Relaxed structures: amorphous Ta55Al45 oxide

A learned potential made each cell by melting and quenching, and DFT then relaxed it at 0 K.

A cell of the glass, with its volume free (Al14O66Ta18), relaxed in r2SCAN+rVV10:
98
Lattice="10.8905 0 0 0 10.8905 0 0 0 10.8905" pbc="T T T"
Ta 5.12 7.294 0.1
Ta 1.169 2.168 0.215
O 10.504 0.888 0.28
O 1.186 6.5 0.371
O 8.846 9.943 0.581
O 4.806 10.811 0.594
O 10.737 3.671 0.659
O 4.773 3.153 0.781
O 6.8 7.111 1.131
Ta 5.602 1.379 1.298
O 8.544 5.574 1.516
O 8.816 2.31 1.693
O 4.291 8.019 1.693
Ta 9.098 0.415 1.809
O 2.834 4.823 1.791
O 1.523 2.119 2.024
Al 1.551 5.957 1.999
Ta 9.599 3.998 2.145
O 7.028 0.744 2.344
O 5.452 5.399 2.49
Ta 4.25 3.944 2.592
O 10.827 5.497 2.619
O 4.122 1.618 2.653
O 10.68 0.292 2.947
Ta 7.224 6.22 2.975
O 7.897 4.34 3.373
Ta 4.737 8.719 3.402
O 8.527 10.192 3.383
O 5.823 3.007 3.524
O 1.72 6.835 3.549
O 6.487 7.95 3.507
Al 0.713 1.706 3.576
O 10.367 3.046 3.753
Al 10.708 6.864 3.813
O 3.185 9.914 3.758
O 10.65 8.626 3.893
O 5.595 10.432 4.05
O 8.852 6.61 4.147
Al 7.234 0.26 4.171
O 3.357 3.824 4.232
Ta 3.805 0.703 4.311
O 4.12 7.534 4.641
O 2.139 1.562 4.699
O 7.843 1.942 4.778
Ta 9.988 10.106 4.755
Ta 6.854 3.642 4.932
O 6.303 5.616 4.868
O 10.768 1.026 5.258
Al 1.96 6.71 5.331
Al 9.618 2.62 5.424
O 0.145 6.168 5.462
Al 4.922 6.417 5.695
O 8.131 10.519 5.672
O 8.646 4.194 5.81
Al 9.299 5.871 5.761
O 4.637 1.091 5.918
Al 3.6 3.949 5.925
O 3.314 5.663 6.09
O 1.939 8.182 6.217
O 5.341 3.6 6.253
O 0.148 3.262 6.444
O 10.35 9.455 6.489
Ta 1.33 1.724 6.847
O 9.205 1.812 7.028
O 8.511 6.782 7.042
O 5.607 7.234 7.043
O 1.694 10.836 7.022
O 2.986 2.748 7.067
Ta 7.943 0.464 7.481
Al 4.769 2.06 7.485
Ta 1.038 9.016 7.649
O 6.568 1.727 7.817
Ta 7.145 7.676 7.907
O 7.208 9.509 7.881
Al 10.185 3.131 8.123
O 0.803 7.152 8.305
O 4.247 0.751 8.624
O 0.569 1.912 8.607
O 8.582 3.419 8.818
O 5.015 3.391 8.915
O 0.06 4.537 8.891
O 2.55 9.287 8.858
O 8.713 0.395 9.113
O 10.799 9.442 9.173
Ta 6.913 3.134 9.497
O 6.722 7.033 9.63
Ta 0.167 6.171 9.711
Ta 3.605 10.45 9.825
O 9.289 6.656 10.008
O 4.766 8.773 9.98
Al 9.873 10.478 10.117
O 2.405 3.337 10.29
Al 3.986 4.029 10.262
O 4.22 5.78 10.408
O 6.949 4.642 10.54
O 2.269 0.574 10.681
O 6.817 1.743 10.741
Al 7.846 6.162 10.848

A cell of the glass, with its volume free (Al15O65Ta17), relaxed in r2SCAN+rVV10:
97
Lattice="10.7053 0 0 0 10.7053 0 0 0 10.7053" pbc="T T T"
O 9.422 8.62 0.064
O 2.901 10.651 0.349
O 9.442 0.636 0.403
O 10.645 3.328 0.386
O 5.718 4.788 0.351
Ta 7.495 5.355 0.421
O 1.107 5.693 0.405
O 4.488 8.435 0.451
O 6.81 10.398 0.531
Al 7.65 8.824 0.554
O 5.415 2.173 0.7
Ta 0.05 7.325 0.688
O 1.553 8.382 0.824
O 6.906 7.197 0.983
Ta 1.406 3.929 1.291
O 3.473 4.009 1.534
O 1.65 2.052 1.862
Ta 8.42 0.425 1.973
Ta 5.009 7.503 1.964
Ta 2.434 0.405 2.073
O 8.03 4.75 2.092
O 8.28 9.306 2.244
O 3.52 6.498 2.308
Al 5.369 1.927 2.432
O 10.125 6.843 2.357
O 6.988 1.411 2.653
O 4.086 0.78 2.766
O 5.737 5.818 2.897
Al 4.162 4.876 3.042
O 0.9 4.501 3.077
O 1.405 9.893 3.121
O 9.751 1.133 3.172
O 5.076 8.803 3.273
O 5.199 3.356 3.492
Al 0.141 6.048 3.744
Ta 7.436 5.608 3.821
O 1.385 7.273 4.14
O 7.399 7.427 4.236
O 3.089 4.893 4.522
O 9.302 5.432 4.499
O 2.449 2.181 4.65
Al 1.636 3.687 4.625
O 8.013 2.688 4.677
O 8.113 10.61 4.683
Al 4.565 8.91 4.94
Ta 1.106 9.211 4.917
O 9.916 8.498 5
Ta 9.551 1.353 5.073
O 3.13 9.958 5.092
Ta 6.247 2.846 5.184
O 10.656 2.939 5.247
O 6.53 4.857 5.205
Ta 8.115 8.891 5.239
O 5.147 1.326 5.301
O 4.087 7.278 5.375
O 0.257 0.099 5.537
Al 3.404 1.015 5.465
O 0.838 5.182 5.56
Ta 2.452 6.499 5.701
Al 9.939 4.459 5.835
O 5.963 9.176 6.012
O 1.674 8.153 6.406
O 8.63 1.385 6.783
O 6.386 3.041 7.053
O 2.962 0.942 7.172
O 8.938 4.219 7.191
O 8.102 8.956 7.158
O 2.605 5.844 7.53
O 9.217 6.732 7.671
Ta 6.196 8.885 7.954
Ta 7.966 2.635 8.088
O 5.28 7.297 8.082
Al 4.098 6.1 8.509
O 10.104 9.982 8.504
O 0.332 4.701 8.707
Al 9.288 5.252 8.66
O 4.584 4.467 8.841
Ta 9.395 8.274 8.759
Ta 2.883 0.459 8.933
O 9.787 2.278 8.858
O 2.718 9.324 8.886
O 5.315 10.235 8.862
Al 1.499 5.988 9.156
O 7.135 1.545 9.291
O 0.438 7.433 9.273
O 1.193 1.27 9.396
Al 0.587 3.074 9.438
O 7.46 8.473 9.405
Al 10.163 0.68 9.527
O 4.271 1.734 9.468
O 7.907 4.283 9.466
O 3.045 6.703 9.777
O 2.305 3.568 10.088
Al 5.855 0.784 10.194
O 9.135 6.179 10.319
Ta 4.277 3.513 10.41
Al 2.913 8.409 10.386

A cell of the glass, with its volume free (Al14O66Ta18), relaxed in r2SCAN+rVV10:
98
Lattice="10.6809 0 0 0 10.6809 0 0 0 10.6809" pbc="T T T"
O 10.423 3.683 0.126
O 1.336 5.989 0.134
O 0.904 8.869 0.106
Ta 9.972 9.933 0.063
O 4.854 3.746 0.227
Ta 3.28 4.69 0.229
O 10.4 1.056 0.354
O 2.987 1.38 0.382
O 5.64 8.647 0.415
Al 6.498 3.255 0.732
Al 1.986 7.518 0.794
O 9.306 6.359 1.144
O 8.059 2.298 1.215
O 7.489 10.363 1.22
O 7.084 4.774 1.401
O 3.348 6.243 1.53
Ta 9.902 2.541 1.661
O 2.658 3.701 1.809
O 9.974 9.518 1.994
O 5.856 2.14 2.122
Ta 2.621 1.855 2.195
Al 5.707 8.572 2.204
O 2.904 10.551 2.372
Ta 7.999 5.923 2.537
O 1.745 7.851 2.546
Ta 7.155 0.918 2.617
O 0.821 1.792 2.598
O 6.993 7.452 2.566
O 9.727 3.932 2.911
O 4.245 8.091 3.027
O 5.786 10.166 3.009
O 9.111 1.112 3.069
Ta 2.914 6.236 3.449
Ta 2.712 9.207 3.602
O 1.421 5.255 3.8
Ta 9.953 10.106 3.771
O 3.459 2.083 3.884
O 9.393 6.233 3.884
O 7.105 4.974 4.143
O 4.312 5.173 4.098
O 1.018 9.852 4.332
Al 10.488 4.763 4.371
O 8.986 8.776 4.522
O 7.269 0.457 4.645
Al 5.63 10.265 4.811
O 3.78 10.343 4.883
O 2.804 7.567 4.963
O 0.039 3.21 5.442
Ta 5.746 4.885 5.358
Al 9.24 7.158 5.431
O 5.14 3.031 5.46
O 5.992 8.745 5.48
Ta 3.712 1.503 5.634
O 9.748 0.543 5.859
O 1.906 1.245 6.031
O 10.323 5.654 5.955
O 5.397 0.699 6.25
O 5.068 6.424 6.248
Al 8.021 0.241 6.271
O 7.74 6.74 6.335
Ta 0.207 1.867 6.642
Al 3.299 7.143 6.658
O 10.204 7.938 6.717
O 2.335 5.666 6.782
Al 5.905 2.401 7.005
Ta 6.442 7.903 7.037
O 7.509 1.667 7.239
O 6.452 4.167 7.177
O 8.05 9.37 7.156
Ta 0.684 6.343 7.39
O 4.186 2.269 7.659
O 1.906 7.915 7.738
O 4.373 8.091 7.728
O 9.834 2.566 8.226
Al 9.482 8.715 8.171
O 1.431 1.917 8.315
O 0.438 4.856 8.586
Al 6.991 4.902 8.72
O 6.324 6.552 8.743
O 6.18 9.057 8.703
Al 8.213 2.188 8.797
O 0.03 9.896 8.781
O 2.811 10.481 8.75
O 10.334 7.221 9.021
Al 1.723 9.099 9.079
Ta 3.247 1.502 9.209
Al 0.625 3.223 9.248
O 8.591 5.242 9.273
O 8.185 0.648 9.583
O 7.032 3.264 9.58
O 4.038 5.944 9.635
Ta 4.788 7.667 9.552
O 5.317 0.769 9.798
O 2.371 3.476 9.76
O 8.568 8.919 9.879
Ta 6.706 10.246 10.081
Ta 10.094 5.749 10.243
O 3.083 8.261 10.211

A cell of the glass, with its volume free (Al15O65Ta17), relaxed in r2SCAN+rVV10:
97
Lattice="10.8927 0 0 0 10.8927 0 0 0 10.8927" pbc="T T T"
O 1.16 6.129 0.092
O 1.853 1.875 0.774
O 8.252 10.152 0.916
Al 1.776 0.087 0.983
Ta 8.709 3.35 1.134
O 5.432 9.824 1.095
Al 4.718 5.524 1.423
O 3.612 6.889 1.621
Ta 1.911 6.169 1.836
O 8.451 7.804 1.809
O 10.233 2.228 1.866
O 3.412 4.405 1.894
O 8.821 5.012 2.134
O 2.881 10.035 2.21
O 7.48 2.637 2.329
O 6.102 5.801 2.456
O 1.203 7.747 2.466
O 0.653 10.676 2.527
Ta 4.683 10.693 2.632
O 4.29 1.632 2.735
Ta 8.249 9.601 2.809
Al 3.161 2.984 2.926
Ta 7.759 6.307 3.024
O 1.054 5.021 3.127
O 6.671 10.871 3.126
Al 1.547 9.276 3.218
O 8.962 0.54 3.422
O 1.595 2.244 3.394
Ta 10.799 1.325 3.498
Al 7.479 1.485 3.6
O 9.803 9.145 3.749
O 7.103 8.352 3.824
O 4.655 9.769 4.212
O 10.277 2.917 4.565
O 3.014 3.798 4.609
Ta 0.963 3.964 4.726
O 7.819 5.768 4.756
O 1.559 8.934 4.983
O 7.243 1.903 5.243
O 0.13 0.343 5.283
O 9.952 7.241 5.353
Ta 5.986 8.841 5.478
O 6.084 4.324 5.713
Ta 10.338 9.018 5.668
O 4.496 1.691 5.834
O 4.401 7.988 5.931
O 0.561 5.193 5.996
Al 3.223 2.845 6.098
Al 2.775 8.489 6.219
O 1.497 2.529 6.257
O 6.961 7.506 6.407
O 8.891 9.842 6.427
Ta 6.033 2.564 6.485
O 6.437 10.277 6.5
Ta 7.128 5.624 6.7
Al 10.391 6.314 6.888
Ta 0.131 1.251 7.106
O 9.235 1.45 7.233
O 2.364 7.035 7.187
O 8.861 5.5 7.29
Al 7.879 0.127 7.422
O 4.111 3.656 7.352
O 10.737 8.045 7.439
O 2.869 9.814 7.402
O 6.74 1.487 7.992
O 6.659 3.878 8.049
O 0.267 10.512 7.98
O 5.821 6.159 8.225
O 0.343 5.827 8.592
O 0.703 2.153 8.794
Ta 4.843 4.464 8.93
Ta 2.094 6.598 8.934
Al 0.071 9.015 8.876
O 5.233 10.002 9.09
Ta 3.39 9.525 9.163
O 8.097 10.471 9.165
O 3.039 5.045 9.315
Al 6.785 2.485 9.537
O 3.955 7.682 9.523
O 1.619 8.449 9.504
Al 5.646 7.09 9.72
O 5.072 2.958 9.887
Al 10.525 5.513 10.192
O 9.801 8.91 10.163
O 6.916 8.135 10.309
O 9.048 6.258 10.412
Ta 6.525 10.257 10.445
O 9.264 1.636 10.535
O 2.863 10.641 10.496
Al 9.387 10.71 10.499
Ta 0.3 2.124 10.624
O 7.638 3.645 10.576
O 6.552 1.146 10.714
O 5.303 5.621 10.655
O 0.255 0.092 10.833
O 10.494 3.925 10.887
Al 8.591 7.807 10.877

A cell of the glass, with its volume free (Al14O66Ta18), relaxed in r2SCAN+rVV10:
98
Lattice="10.7495 0 0 0 10.7495 0 0 0 10.7495" pbc="T T T"
Ta 1.827 2.282 0.089
O 8.523 5.62 0.075
O 6.685 0.572 0.366
O 7.745 8.678 0.398
O 2.756 3.839 0.531
O 5.661 3.111 0.567
O 10.333 7.708 0.666
O 3.962 9.531 0.748
Al 2.778 8.213 0.926
O 2.715 0.821 0.991
O 0.393 2.361 1.173
O 2.998 6.49 1.292
Al 7.909 10.227 1.353
O 6.468 5.306 1.534
Ta 6.179 1.83 1.786
O 1.757 8.796 2.245
Ta 10.56 8.546 2.287
O 9.381 9.879 2.319
O 7.908 1.2 2.419
Al 3.542 10.621 2.397
O 6.682 9.674 2.615
O 4.761 1.092 2.654
Al 0.25 3.046 2.749
O 0.832 4.886 2.682
O 9.372 3.748 2.882
Al 2.372 5.804 2.887
Al 9.89 5.395 3.229
O 6.683 3.235 3.252
O 9.81 7.192 3.317
Ta 6.327 5.27 3.384
O 5.487 6.968 3.398
O 4.056 9.106 3.394
O 10.124 1.502 3.657
O 1.591 2.417 3.727
O 2.387 0.041 3.75
O 3.589 4.79 3.757
O 8.067 5.692 3.772
Ta 8.424 2.32 3.986
Ta 5.963 8.738 3.973
O 1.821 7.041 4.158
Al 2.373 8.988 4.157
Al 0.89 0.771 4.269
O 0.387 9.599 4.388
Al 2.598 3.496 4.551
O 7.547 8.093 4.789
O 10.185 5.54 5.008
Al 8.825 6.938 5.018
O 7.243 1.271 5.112
O 5.969 5.238 5.381
O 1.569 4.521 5.51
O 8.904 3.193 5.628
O 3.81 3.184 5.745
O 5.649 9.735 5.707
Al 4.308 4.917 5.789
Ta 1.196 6.299 5.933
O 2.817 8.828 5.892
O 0.334 0.808 6
O 10.272 7.709 5.985
Ta 10.285 9.613 6.189
O 3.194 6.206 6.278
O 8.546 10.116 6.328
Al 9.467 4.625 6.365
O 8.218 5.903 6.501
Ta 6.678 0.258 6.559
O 5.313 7.266 7.116
O 5.325 1.526 7.157
O 2.229 1.971 7.319
O 0.025 5.05 7.448
Ta 3.556 7.923 7.379
O 4.988 4.436 7.473
Ta 6.555 5.767 7.465
O 1.565 7.346 7.642
Ta 3.958 2.698 7.709
Ta 0.564 1.186 7.94
O 0.357 9.984 7.855
O 9.495 1.605 8.303
O 7.15 0.157 8.428
O 3.819 9.624 8.402
O 7.235 4.389 8.621
O 2.831 4.286 8.67
Al 1.029 4.554 8.765
O 7.208 6.974 8.844
O 9.921 7.798 8.908
O 3.562 7.055 9.219
O 0.737 2.896 9.266
Al 0.855 7.576 9.324
O 3.782 1.57 9.401
O 1.456 0.573 9.603
Ta 8.182 1.152 9.701
O 1.245 5.893 9.884
Ta 3.187 10.465 9.94
O 5.18 5.197 10.059
Ta 8.567 7.403 10.134
Ta 3.365 5.463 10.203
O 1.904 8.77 10.213
O 8.073 2.856 10.593
Ta 6.974 4.447 10.568
O 9.189 0.093 10.714
